Relaxed structures from a DFT study of O on N's site in a stack of amorphous HfO2 between TiN(001) electrodes with 5.2 more O per nm²

They can include metastable forms and reference structures, such as a clean host or a free molecule. Learned potentials proposed many of the starting structures, and made any amorphous part.

A periodic cell (Hf53N64O119Ti65), relaxed in r2SCAN:
301
Lattice="10.79 0 0 0 10.79 0 0.7237 -0.3621 28.615" pbc="T T T"
Ti 10.079 3.133 0.049
N 2.092 10.214 0.025
Ti 4.333 10.669 0.026
N 3.885 1.913 0.131
N 9.672 5.213 0.087
N 2.995 6.072 0.112
N 7.198 6.883 0.128
Ti 2.485 8.16 0.062
N 8.848 9.373 0.119
N 6.338 0.257 0.205
N 10.461 1.092 0.227
N 7.979 2.727 0.226
N 1.352 3.544 0.197
N 5.536 4.405 0.18
N 0.509 7.713 0.166
N 4.752 8.577 0.168
Ti 6.382 0.278 2.238
N 8.413 0.658 2.22
Ti 10.444 1.035 2.24
N 1.772 1.488 2.187
Ti 3.896 1.917 2.223
N 5.931 2.32 2.214
Ti 7.967 2.725 2.231
N 10.068 3.151 2.201
N 3.442 3.983 2.175
Ti 5.528 4.38 2.235
N 7.598 4.813 2.195
Ti 9.655 5.245 2.25
N 0.942 5.641 2.194
Ti 3.01 6.055 2.222
N 5.104 6.483 2.187
Ti 7.204 6.889 2.234
N 9.242 7.304 2.194
Ti 0.483 7.752 2.219
N 2.593 8.148 2.165
Ti 4.709 8.56 2.207
N 6.775 8.969 2.194
Ti 8.861 9.382 2.218
N 0.101 9.798 2.242
Ti 2.119 10.223 2.208
N 4.257 10.628 2.174
Ti 1.374 3.543 2.254
Ti 1.776 1.492 4.32
N 3.852 1.907 4.335
Ti 10.074 3.147 4.323
N 1.361 3.568 4.348
Ti 3.434 3.977 4.306
N 5.513 4.393 4.331
Ti 7.597 4.803 4.337
N 9.662 5.231 4.329
Ti 0.938 5.642 4.325
N 3.019 6.058 4.314
Ti 5.098 6.483 4.334
N 7.176 6.893 4.317
N 0.525 7.725 4.333
Ti 2.611 8.144 4.315
N 4.68 8.558 4.315
Ti 6.751 8.979 4.342
N 8.828 9.388 4.338
N 2.186 10.215 4.317
Ti 4.26 10.627 4.299
N 6.341 0.25 4.351
Ti 8.412 0.671 4.371
N 10.487 1.08 4.353
Ti 5.93 2.307 4.358
N 7.999 2.734 4.352
Ti 9.245 7.312 4.36
Ti 10.894 9.808 4.382
Ti 1.373 3.553 6.427
Ti 5.511 4.353 6.383
Ti 9.673 5.213 6.414
Ti 3.005 6.023 6.414
N 5.096 6.469 6.45
Ti 7.185 6.895 6.412
Ti 0.532 7.742 6.437
Ti 4.672 8.59 6.404
Ti 2.213 10.25 6.438
N 4.266 10.63 6.444
Ti 6.318 0.256 6.453
N 8.412 0.67 6.505
Ti 10.494 1.1 6.455
N 1.778 1.505 6.485
Ti 3.849 1.907 6.473
N 5.926 2.315 6.502
Ti 8.006 2.727 6.471
N 10.083 3.157 6.471
N 3.44 3.974 6.473
N 7.589 4.811 6.482
N 0.942 5.643 6.471
N 9.249 7.322 6.493
N 2.604 8.142 6.464
N 6.742 8.974 6.5
Ti 8.804 9.41 6.452
N 10.908 9.811 6.506
O 5.537 4.357 8.45
N 3.005 6.021 8.448
N 10.526 1.098 8.532
N 3.833 1.917 8.502
N 7.983 2.754 8.51
N 9.633 5.241 8.491
Ti 5.101 6.515 8.522
N 7.18 6.881 8.458
N 0.548 7.761 8.55
N 4.654 8.533 8.528
N 2.212 10.233 8.505
N 6.323 0.253 8.599
N 1.391 3.571 8.573
Ti 2.639 8.13 8.622
N 8.798 9.395 8.559
Ti 7.717 4.844 8.685
Ti 0.945 5.64 8.714
Ti 9.199 7.376 8.653
Ti 10.944 9.846 8.659
Ti 8.442 0.664 8.832
Ti 1.772 1.511 8.845
Ti 5.955 2.224 8.794
Ti 6.682 8.946 8.783
Ti 10.096 3.147 8.888
Ti 3.35 3.97 8.87
Ti 4.225 -0.11 9.025
O 5.081 6.086 10.323
O 0.678 5.794 10.492
O 2.677 7.963 10.5
O 0.276 9.798 10.527
O 8.634 0.843 10.567
O 5.733 2.466 10.56
O 9.978 3.416 10.594
O 3.703 3.833 10.636
O 7.642 4.905 10.572
O 9.336 7.378 10.566
O 6.399 8.53 10.604
O 4.154 0.235 10.722
O 1.839 1.472 10.724
Hf 0.665 7.844 11.277
Hf 5.807 4.395 11.38
Hf 9.64 5.245 11.592
Hf 4.417 7.569 11.59
Hf 7.957 8.442 11.932
Hf 3.714 2.019 11.961
Hf 0.962 0.191 12.097
O 7.366 10.401 12.4
Hf 8.417 1.366 12.485
O 7.254 2.95 12.56
O 1.612 9.119 12.647
O 5.529 6.102 12.714
O 10.91 6.565 12.707
O 9.754 8.928 12.694
O 8.317 6.494 12.821
O 3.008 6.788 12.85
O 10.417 1.382 12.99
O 2.369 3.459 13.024
O 4.818 3.643 13.042
O 4.541 8.99 12.966
O 2.523 0.851 13.174
O 9.986 4.164 13.176
O 4.96 1.15 13.581
O 7.003 8.298 13.744
Hf 3.35 5.136 13.933
Hf 6.097 10.131 14.02
Hf 0.661 3.276 14.12
Hf 9.763 7.463 14.142
Hf 2.833 8.604 14.242
Hf 6.262 2.798 14.438
Hf 6.656 6.316 14.432
O 7.505 1.101 14.463
O 7.392 4.471 14.714
O 1.592 4.934 14.984
O 0.812 7.805 14.972
Hf 3.315 0.937 15.197
O 4.918 5.226 15.23
O 4.384 9.85 15.242
O 1.883 10.114 15.253
O 3.202 6.999 15.482
O 9.26 8.891 15.514
O 1.707 2.105 15.584
O 8.56 6.476 15.553
O 10.155 3.312 15.818
O 10.095 0.661 15.863
O 4.758 2.395 15.879
O 6.835 9.943 16.002
O 6.192 7.326 16.192
Hf 11.006 9.566 16.292
O 7.373 2.714 16.443
Hf 8.706 4.523 16.371
Hf 8.202 0.73 16.531
Hf 1.37 6.481 16.541
Hf 11.157 2.006 17.149
Hf 4.566 6.39 17.077
Hf 7.896 8.22 17.057
O 3.543 0.426 17.203
O 10.49 5.513 17.177
Hf 5.082 9.816 17.303
O 0.622 8.037 17.535
Hf 5.673 2.748 17.696
O 4.015 8.24 17.687
O 8.983 9.9 17.759
O 0.783 0.071 17.852
O 6.452 0.785 17.91
O 5.77 4.756 17.853
O 2.734 5.802 17.879
O 9.353 1.681 18.136
O 8.415 4.32 18.341
O 8.189 6.689 18.305
O 6.506 8.86 18.494
O 1.739 2.231 18.624
Hf 2.641 0.418 19.041
Hf 9.963 5.893 19.1
O 4.518 2.036 19.231
O 10.685 3.937 19.44
O 4.925 6.477 19.375
O 4.551 10.236 19.443
Hf 10.079 10.492 19.422
O 6.812 2.841 19.643
Hf 6.874 5.481 19.593
Hf 8.883 2.856 19.859
O 9.677 8.384 19.875
Hf 6.283 0.66 19.984
Hf 2.922 6.109 20.007
O 0.924 6.545 19.998
O 1.311 9.903 19.98
O 2.95 4.11 20.142
O 8.313 0.666 20.336
Hf 5.252 8.359 20.257
O 10.591 1.514 20.483
Hf 1.278 2.963 20.616
O 8.674 5.071 20.629
O 7.142 7.29 20.594
O 3.064 8.018 20.783
O 2.66 1.339 20.864
Hf 4.464 3.039 21.017
Hf 0.78 8.32 21.08
O 5.665 4.655 21.329
O 6.431 9.759 21.266
Hf 8.49 8.473 21.611
O 10.157 9.903 21.582
O 5.529 1.438 21.745
O 8.908 2.885 21.969
O 0.59 4.31 22.039
O 2.989 5.911 22.138
O 9.88 7.14 22.128
O 5.222 7.419 22.159
Hf 9.579 0.968 22.362
O 3.883 9.992 22.416
O 3.031 2.997 22.554
Hf 9.438 4.993 22.655
Hf 2.728 0.816 22.869
O 0.705 1.406 22.999
O 1.405 8.366 23.024
O 8.142 10.316 22.962
Hf 3.475 7.859 23.069
Hf 5.816 -0.151 23.153
Hf 5.871 5.614 23.161
O 7.733 5.988 23.194
Hf 2.013 4.732 23.463
O 4.236 1.158 24.211
O 10.892 5.741 24.186
O 6.419 3.777 24.254
O 6.826 1.136 24.405
O 9.297 3.886 24.414
O 3.941 4.511 24.404
O 9.445 1.183 24.532
O 6.563 9.206 24.453
O 1.864 -0.04 24.572
O 2.413 6.611 24.614
O 4.966 6.801 24.574
O 9.649 8.833 24.602
O 4.015 9.076 24.69
O 1.22 3.354 24.848
Hf 11.22 7.717 24.759
Hf 4.876 2.829 25.108
Hf 8.302 10.171 25.12
Hf 11.402 1.461 25.215
Hf 7.926 2.628 25.246
Hf 10.499 4.614 25.951
Hf 5.578 8.271 25.951
Hf 3.672 5.779 26.069
Hf 2.948 9.931 26.109
O 1.223 8.832 26.363
O 6.237 2.529 26.572
O 10.172 6.668 26.566
O 10.238 -0.197 26.739
O 8.08 0.985 26.741
O 2.263 1.054 26.745
O 8.486 4.214 26.733
O 7.503 8.811 26.726
O 10.637 2.674 26.801
O 4.032 3.782 26.764
O 1.692 5.247 26.757
O 5.685 6.253 26.799
O 3.587 7.801 26.819
O 4.941 10.148 26.79
Ti 11.349 9.559 28.047
Ti 9.127 0.394 28.221
Ti 6.721 1.908 28.241
Ti 10.004 6.88 28.37
Ti 8.284 4.433 28.521
Ti 2.451 1.155 28.582
Ti 4.181 3.584 28.607
Ti 1.673 5.241 28.593
Ti 5.881 6.118 28.594
Ti 7.528 8.62 28.551

A periodic cell (Hf53N64O119Ti65), relaxed in r2SCAN:
301
Lattice="10.79 0 0 0 10.79 0 0.7237 -0.3621 28.615" pbc="T T T"
Ti 1.706 1.482 0.001
N 2.074 10.194 0.033
N 3.867 1.898 0.143
Ti 10.058 3.111 0.068
N 9.656 5.196 0.103
N 2.979 6.045 0.134
N 7.179 6.862 0.141
Ti 2.466 8.15 0.085
N 8.825 9.343 0.145
Ti 4.314 10.654 0.055
N 6.322 0.24 0.223
N 10.43 1.064 0.237
N 7.956 2.711 0.236
N 1.342 3.53 0.209
N 5.521 4.396 0.181
N 0.493 7.692 0.184
N 4.738 8.553 0.185
N 8.39 0.635 2.233
N 1.752 1.467 2.198
Ti 3.889 1.901 2.248
N 10.047 3.125 2.209
N 3.429 3.959 2.202
Ti 5.5 4.356 2.184
N 7.572 4.79 2.216
N 0.925 5.616 2.219
Ti 3.01 6.03 2.235
N 5.084 6.45 2.211
N 9.223 7.277 2.213
Ti 0.47 7.716 2.237
N 2.578 8.121 2.187
Ti 4.685 8.538 2.223
N 6.754 8.942 2.221
Ti 8.841 9.357 2.244
Ti 2.102 10.196 2.231
N 4.239 10.606 2.191
Ti 6.365 0.244 2.26
Ti 10.412 1.023 2.259
N 5.911 2.301 2.251
Ti 7.929 2.708 2.255
Ti 1.361 3.524 2.266
Ti 9.639 5.212 2.265
Ti 7.173 6.856 2.26
N 0.08 9.771 2.262
Ti 1.754 1.455 4.325
N 3.833 1.883 4.344
Ti 10.033 3.128 4.327
N 1.346 3.537 4.345
N 5.492 4.374 4.285
N 9.627 5.199 4.33
N 3.012 6.029 4.339
N 7.155 6.854 4.333
N 0.51 7.695 4.341
Ti 2.602 8.122 4.345
N 4.667 8.519 4.335
N 8.803 9.354 4.35
N 2.172 10.189 4.329
Ti 4.252 10.617 4.31
N 6.318 0.238 4.367
Ti 8.378 0.644 4.387
N 10.458 1.053 4.362
Ti 5.893 2.35 4.435
N 7.966 2.711 4.374
Ti 3.471 3.962 4.407
Ti 7.517 4.766 4.414
Ti 0.934 5.618 4.377
Ti 5.092 6.401 4.395
Ti 9.225 7.27 4.376
Ti 6.727 8.933 4.384
Ti 10.873 9.772 4.395
Ti 3.884 1.886 6.447
Ti 1.283 3.467 6.417
Ti 9.681 5.173 6.408
Ti 7.138 6.812 6.412
Ti 0.518 7.73 6.446
Ti 4.645 8.596 6.436
Ti 2.192 10.229 6.427
Ti 6.313 0.193 6.474
N 8.379 0.64 6.525
Ti 10.449 1.066 6.459
N 1.75 1.46 6.486
N 5.914 2.225 6.543
Ti 7.917 2.711 6.48
N 10.032 3.117 6.474
N 3.354 3.907 6.486
N 7.637 4.792 6.498
N 0.944 5.616 6.46
Ti 3.04 5.958 6.452
N 5.068 6.49 6.465
N 9.23 7.286 6.505
N 2.591 8.108 6.486
N 6.731 8.92 6.527
Ti 8.788 9.389 6.459
N 10.885 9.781 6.517
N 4.25 10.608 6.454
Ti 5.168 6.382 8.433
N 10.5 1.065 8.537
N 3.813 1.843 8.518
N 7.96 2.711 8.538
N 1.347 3.5 8.509
Ti 3.33 3.819 8.486
N 9.64 5.21 8.514
Ti 0.839 5.611 8.484
N 2.972 5.92 8.549
N 7.148 6.836 8.487
N 2.211 10.174 8.519
N 6.318 0.221 8.613
Ti 7.666 4.793 8.572
Ti 9.176 7.312 8.621
N 0.539 7.719 8.571
Ti 2.635 8.188 8.559
N 4.65 8.484 8.558
Ti 6.687 8.912 8.643
N 8.795 9.365 8.579
Ti 10.887 9.802 8.639
Ti 5.908 2.238 8.727
O 5.59 4.337 8.729
Ti 8.408 0.651 8.833
Ti 1.756 1.437 8.818
Ti 10.079 3.11 8.887
Ti 4.24 10.652 9.024
O 4.835 6.065 10.36
O 0.915 5.746 10.505
O 2.733 7.819 10.513
O 0.312 9.81 10.534
O 8.656 0.841 10.571
O 5.531 2.456 10.603
O 10.017 3.422 10.599
O 3.406 3.911 10.59
O 7.695 4.927 10.593
Ti 2.822 5.652 10.592
O 9.395 7.335 10.576
O 6.431 8.507 10.638
O 1.893 1.43 10.739
O 4.181 0.087 10.751
Hf 5.887 4.393 11.25
Hf 0.653 7.882 11.257
Hf 4.709 7.783 11.481
Hf 9.64 5.246 11.565
Hf 3.775 1.981 11.903
Hf 8.029 8.468 11.921
Hf 1.022 0.176 12.103
O 3.123 6.26 12.4
O 7.399 10.425 12.392
Hf 8.463 1.381 12.469
O 7.279 2.944 12.504
O 5.75 6.287 12.57
O 1.694 9.051 12.641
O 10.961 6.575 12.68
O 9.834 8.957 12.677
O 8.401 6.535 12.833
O 10.482 1.395 12.992
O 4.86 3.74 12.95
O 2.427 3.315 13.121
O 4.531 8.876 13.096
O 2.618 0.724 13.175
O 9.994 4.176 13.155
O 5.016 1.215 13.529
O 7.103 8.366 13.745
Hf 3.361 5.041 13.953
Hf 6.149 10.173 14.032
Hf 0.625 3.245 14.122
Hf 9.813 7.485 14.136
Hf 2.818 8.729 14.32
Hf 6.278 2.859 14.377
Hf 6.721 6.35 14.353
O 7.523 1.135 14.455
O 7.455 4.498 14.65
O 1.552 4.925 14.956
O 0.849 7.861 14.982
Hf 3.332 1.032 15.188
O 4.995 5.234 15.158
O 4.408 9.992 15.224
O 3.21 6.939 15.269
O 1.885 10.172 15.334
O 8.614 6.497 15.541
O 9.274 8.914 15.496
O 1.69 2.125 15.607
O 4.755 2.478 15.833
O 10.133 3.297 15.798
O 10.099 0.675 15.875
O 6.849 9.98 16
O 6.229 7.342 16.128
Hf 8.715 4.544 16.348
Hf 10.987 9.58 16.334
O 7.363 2.76 16.42
Hf 8.205 0.776 16.53
Hf 1.375 6.47 16.504
Hf 4.594 6.422 16.983
Hf 7.9 8.242 17.035
O 3.558 0.502 17.203
Hf 11.152 2.029 17.171
O 10.527 5.484 17.159
Hf 5.074 9.859 17.286
O 3.954 8.277 17.44
O 0.571 7.997 17.53
Hf 5.671 2.787 17.676
O 5.768 4.797 17.83
O 2.767 5.835 17.811
O 8.99 9.916 17.76
O 0.771 0.092 17.878
O 6.46 0.827 17.898
O 9.338 1.716 18.13
O 8.424 4.359 18.323
O 8.213 6.727 18.293
O 6.469 8.854 18.449
O 1.745 2.252 18.63
Hf 2.639 0.439 19.038
Hf 9.986 5.917 19.077
O 4.534 2.064 19.228
O 4.927 6.563 19.312
O 10.694 3.956 19.436
O 4.545 10.235 19.412
Hf 10.07 10.507 19.447
O 6.817 2.893 19.62
Hf 6.885 5.522 19.568
Hf 8.888 2.894 19.857
O 9.681 8.4 19.895
Hf 6.283 0.704 19.972
Hf 2.947 6.138 19.98
O 0.951 6.566 19.974
O 1.307 9.918 19.991
O 2.956 4.139 20.107
O 8.31 0.715 20.333
Hf 5.27 8.391 20.296
O 10.593 1.537 20.484
Hf 1.293 2.978 20.628
O 8.683 5.105 20.612
O 7.151 7.326 20.587
O 3.083 8.041 20.771
O 2.668 1.343 20.858
Hf 4.468 3.082 21.006
Hf 0.792 8.327 21.086
O 6.45 9.808 21.247
O 5.663 4.705 21.308
Hf 8.51 8.463 21.646
O 10.146 9.923 21.597
O 5.538 1.484 21.729
O 8.913 2.917 21.966
O 0.587 4.335 22.032
O 2.988 5.933 22.116
O 9.925 7.147 22.123
O 5.236 7.443 22.167
Hf 9.58 0.995 22.374
O 3.916 10.005 22.422
O 3.001 3.028 22.508
Hf 9.448 5.003 22.656
Hf 2.738 0.82 22.867
O 0.709 1.424 22.993
O 1.417 8.386 23.03
O 8.131 10.341 22.98
Hf 5.849 -0.104 23.145
Hf 3.483 7.872 23.082
Hf 5.893 5.632 23.167
O 7.752 6.049 23.166
Hf 2.02 4.752 23.454
O 4.247 1.201 24.178
O 10.892 5.75 24.192
O 6.448 3.829 24.262
O 6.823 1.201 24.393
O 9.305 3.898 24.413
O 3.949 4.512 24.389
O 9.455 1.186 24.547
O 6.534 9.261 24.481
O 1.88 -0.017 24.573
O 2.415 6.607 24.608
O 4.97 6.811 24.57
O 9.624 8.814 24.582
O 3.977 9.068 24.712
O 1.233 3.37 24.842
Hf 11.215 7.721 24.763
Hf 4.912 2.846 25.1
Hf 8.311 10.172 25.146
Hf 11.421 1.489 25.221
Hf 7.95 2.642 25.271
Hf 10.504 4.624 25.963
Hf 5.557 8.28 25.964
Hf 3.664 5.773 26.072
Hf 2.924 9.926 26.136
O 1.203 8.827 26.363
O 6.247 2.547 26.579
O 10.167 6.666 26.581
O 8.491 4.223 26.737
O 7.49 8.796 26.736
O 10.179 -0.249 26.756
O 2.225 1.041 26.764
O 8.055 0.974 26.752
O 10.627 2.674 26.8
O 4.023 3.77 26.754
O 1.687 5.244 26.767
O 5.664 6.244 26.802
O 3.572 7.784 26.834
O 4.917 10.14 26.808
Ti 11.315 9.541 28.063
Ti 9.102 0.369 28.25
Ti 6.716 1.882 28.24
Ti 9.986 6.863 28.396
Ti 8.279 4.422 28.527
Ti 4.139 3.55 28.596
Ti 1.661 5.226 28.606
Ti 5.868 6.111 28.599
Ti 7.514 8.596 28.562

A periodic cell (Hf53N64O119Ti65), relaxed in r2SCAN:
301
Lattice="10.79 0 0 0 10.79 0 0.7237 -0.3621 28.615" pbc="T T T"
Ti 10.1 3.113 0.036
Ti 2.504 8.147 0.05
N 2.109 10.196 0
N 3.901 1.89 0.114
N 5.551 4.39 0.149
N 9.689 5.194 0.057
N 3.013 6.052 0.078
N 7.215 6.863 0.104
N 0.525 7.694 0.148
N 4.767 8.562 0.143
N 8.867 9.351 0.101
N 6.35 0.237 0.185
N 10.476 1.071 0.207
N 7.996 2.707 0.199
N 1.367 3.528 0.173
N 3.457 3.962 2.15
N 2.608 8.124 2.141
Ti 6.408 0.258 2.218
N 8.432 0.635 2.193
Ti 10.455 1.004 2.221
N 1.788 1.467 2.161
Ti 3.911 1.901 2.199
N 5.95 2.3 2.164
Ti 7.983 2.709 2.191
N 10.085 3.13 2.178
Ti 1.398 3.516 2.228
Ti 5.543 4.357 2.196
N 7.617 4.791 2.16
Ti 9.676 5.23 2.223
N 0.958 5.619 2.172
Ti 3.023 6.03 2.196
N 5.119 6.462 2.158
Ti 7.222 6.865 2.208
N 9.259 7.28 2.171
Ti 0.499 7.734 2.198
Ti 4.722 8.54 2.177
N 6.793 8.947 2.172
Ti 8.88 9.353 2.196
N 0.114 9.774 2.22
Ti 2.13 10.202 2.186
N 4.272 10.605 2.166
N 6.362 0.229 4.325
Ti 8.423 0.654 4.349
N 10.504 1.056 4.328
Ti 1.785 1.475 4.285
N 3.871 1.886 4.302
Ti 5.953 2.284 4.29
N 8.023 2.711 4.318
Ti 10.1 3.134 4.292
N 1.381 3.546 4.327
Ti 3.449 3.962 4.278
N 5.535 4.373 4.291
Ti 7.631 4.773 4.286
N 9.676 5.204 4.32
Ti 0.937 5.608 4.302
N 3.036 6.033 4.286
Ti 5.125 6.475 4.301
N 7.194 6.864 4.299
Ti 9.251 7.27 4.338
N 0.534 7.692 4.315
Ti 2.627 8.103 4.279
N 4.697 8.524 4.266
Ti 6.772 8.955 4.312
N 8.841 9.36 4.326
N 2.193 10.185 4.275
Ti 4.283 10.588 4.332
Ti 0.113 9.776 4.371
Ti 4.7 8.509 6.344
Ti 6.39 0.294 6.429
Ti 10.505 1.073 6.427
N 1.796 1.473 6.445
Ti 3.887 1.928 6.414
N 5.955 2.307 6.392
N 10.134 3.138 6.408
Ti 1.39 3.514 6.409
Ti 5.558 4.316 6.356
Ti 3.016 5.985 6.373
N 5.112 6.453 6.392
Ti 7.208 6.84 6.405
Ti 0.532 7.698 6.421
N 2.61 8.099 6.426
Ti 2.146 10.206 6.364
N 4.273 10.596 6.412
N 8.434 0.647 6.489
Ti 8.014 2.724 6.476
N 3.46 3.95 6.468
N 7.606 4.773 6.454
Ti 9.675 5.181 6.451
N 0.954 5.606 6.458
N 9.255 7.28 6.494
N 6.757 8.949 6.462
Ti 8.823 9.364 6.457
N 10.898 9.773 6.487
O 5.496 4.535 8.276
Ti 4.202 10.479 8.347
N 8.276 2.742 8.379
N 3.014 5.984 8.435
N 7.181 6.855 8.448
N 10.557 1.066 8.535
N 3.826 1.822 8.472
N 9.632 5.207 8.496
Ti 5.136 6.5 8.488
N 0.57 7.718 8.543
N 4.672 8.498 8.466
N 8.784 9.366 8.547
N 2.21 10.182 8.466
N 6.292 0.199 8.592
N 1.461 3.534 8.575
Ti 2.638 8.06 8.587
Ti 10.959 9.807 8.622
Ti 0.99 5.624 8.719
Ti 9.154 7.278 8.662
Ti 8.477 0.697 8.777
Ti 3.421 3.951 8.76
Ti 6.696 8.931 8.785
Ti 1.817 1.446 8.875
Ti 10.181 3.15 8.9
Ti 7.579 4.53 8.895
Ti 5.489 1.759 9.567
O 6.521 3.208 10.001
O 5.054 6.072 10.32
O 8.507 0.932 10.533
O 0.738 5.803 10.502
O 2.728 7.987 10.485
O 0.278 9.798 10.518
O 10 3.445 10.613
O 4.015 3.601 10.555
O 9.385 7.414 10.579
O 6.387 8.546 10.619
O 7.748 5.136 10.697
O 1.932 1.364 10.753
O 4.793 1.01 10.989
Hf 0.716 7.86 11.245
Hf 5.864 4.483 11.481
Hf 9.683 5.301 11.587
Hf 4.479 7.61 11.577
Hf 7.972 8.479 11.952
Hf 0.886 0.184 12.121
Hf 3.567 2.176 12.19
O 7.345 10.448 12.411
Hf 8.341 1.422 12.469
O 7.061 2.948 12.552
O 5.635 6.22 12.699
O 10.952 6.626 12.711
O 9.748 9.012 12.728
O 1.621 9.157 12.654
O 8.365 6.589 12.875
O 3.064 6.84 12.875
O 4.509 9.1 12.918
O 10.329 1.417 12.967
O 2.243 3.64 13.001
O 4.726 3.761 13.111
O 9.93 4.207 13.203
O 2.358 0.962 13.276
O 4.828 1.24 13.751
O 6.969 8.369 13.757
Hf 3.276 5.232 14.023
Hf 6.063 10.188 14.032
Hf 0.586 3.311 14.154
Hf 9.794 7.519 14.152
Hf 2.839 8.641 14.253
O 7.439 1.169 14.47
Hf 6.187 2.869 14.524
Hf 6.682 6.386 14.459
O 7.386 4.511 14.713
O 1.52 4.979 15.047
O 0.829 7.852 15.002
O 4.932 5.291 15.235
Hf 3.268 0.968 15.288
O 4.37 9.843 15.261
O 1.878 10.143 15.284
O 3.183 7.008 15.493
O 9.259 8.931 15.525
O 1.682 2.177 15.638
O 8.565 6.529 15.573
O 10.081 0.715 15.879
O 10.113 3.357 15.853
O 4.697 2.491 15.974
O 6.827 9.985 16.009
O 6.189 7.377 16.22
Hf 10.991 9.616 16.313
Hf 8.676 4.578 16.403
Hf 8.182 0.772 16.539
O 7.336 2.757 16.46
Hf 1.349 6.527 16.591
Hf 4.568 6.41 17.096
Hf 7.904 8.248 17.078
O 3.549 0.426 17.24
Hf 11.13 2.063 17.204
O 10.47 5.556 17.212
Hf 5.089 9.819 17.322
O 0.604 8.094 17.562
O 4.004 8.253 17.699
Hf 5.663 2.771 17.754
O 8.976 9.931 17.767
O 0.763 0.116 17.874
O 6.447 0.807 17.934
O 5.771 4.784 17.869
O 2.734 5.817 17.889
O 9.316 1.707 18.148
O 8.175 6.695 18.307
O 8.396 4.331 18.369
O 6.51 8.882 18.516
O 1.756 2.246 18.638
Hf 2.632 0.421 19.07
Hf 9.942 5.909 19.136
O 4.512 2.029 19.27
O 10.677 3.929 19.423
O 4.921 6.49 19.387
Hf 10.071 10.492 19.437
O 4.546 10.236 19.462
Hf 6.862 5.488 19.618
O 6.796 2.86 19.687
Hf 8.87 2.864 19.879
O 9.666 8.375 19.881
Hf 6.273 0.657 20.014
Hf 2.923 6.106 20.021
O 0.925 6.543 19.995
O 1.305 9.898 19.981
O 2.957 4.107 20.158
Hf 5.245 8.366 20.28
O 8.307 0.671 20.352
O 10.586 1.515 20.482
Hf 1.275 2.968 20.616
O 8.671 5.07 20.648
O 7.142 7.295 20.608
O 3.057 8.016 20.791
O 2.64 1.342 20.879
Hf 4.47 3.041 21.049
Hf 0.779 8.315 21.087
O 5.661 4.668 21.342
O 6.423 9.758 21.289
Hf 8.49 8.469 21.638
O 10.156 9.897 21.583
O 5.516 1.428 21.773
O 8.91 2.884 21.981
O 0.594 4.311 22.036
O 2.986 5.907 22.142
O 9.89 7.13 22.123
O 5.218 7.418 22.165
Hf 9.575 0.964 22.368
O 3.862 9.988 22.4
O 3.043 2.989 22.576
Hf 9.444 4.99 22.671
Hf 2.722 0.808 22.875
O 0.702 1.398 23
O 1.404 8.356 23.026
O 8.154 10.307 22.965
Hf 3.47 7.852 23.073
Hf 5.787 -0.181 23.187
Hf 5.878 5.61 23.179
O 7.742 5.997 23.206
Hf 2.017 4.725 23.472
O 4.224 1.135 24.23
O 6.429 3.766 24.239
O 10.904 5.728 24.185
O 6.816 1.119 24.405
O 9.307 3.876 24.411
O 3.96 4.514 24.396
O 6.593 9.174 24.442
O 9.444 1.176 24.528
O 1.858 -0.067 24.562
O 2.422 6.611 24.614
O 4.966 6.803 24.571
O 9.657 8.816 24.588
O 4.062 9.097 24.666
O 1.229 3.338 24.841
Hf 11.226 7.702 24.768
Hf 4.884 2.817 25.096
Hf 8.316 10.156 25.117
Hf 11.406 1.442 25.215
Hf 7.931 2.616 25.24
Hf 5.6 8.257 25.949
Hf 10.509 4.597 25.952
Hf 3.684 5.773 26.067
Hf 2.965 9.923 26.093
O 1.24 8.821 26.356
O 6.244 2.517 26.558
O 10.185 6.658 26.551
O 10.247 -0.211 26.719
O 2.275 1.035 26.729
O 8.084 0.97 26.73
O 4.035 3.761 26.743
O 8.496 4.196 26.716
O 1.704 5.234 26.738
O 7.523 8.797 26.715
O 10.646 2.655 26.789
O 5.704 6.236 26.777
O 3.606 7.8 26.795
O 4.964 10.143 26.772
Ti 11.368 9.542 28.037
Ti 9.142 0.375 28.205
Ti 6.737 1.891 28.23
Ti 10.019 6.865 28.358
Ti 8.304 4.417 28.509
Ti 7.544 8.599 28.545
Ti 2.467 1.13 28.575
Ti 4.188 3.571 28.583
Ti 1.685 5.222 28.577
Ti 5.901 6.092 28.572
Ti 5.08 10.296 28.609
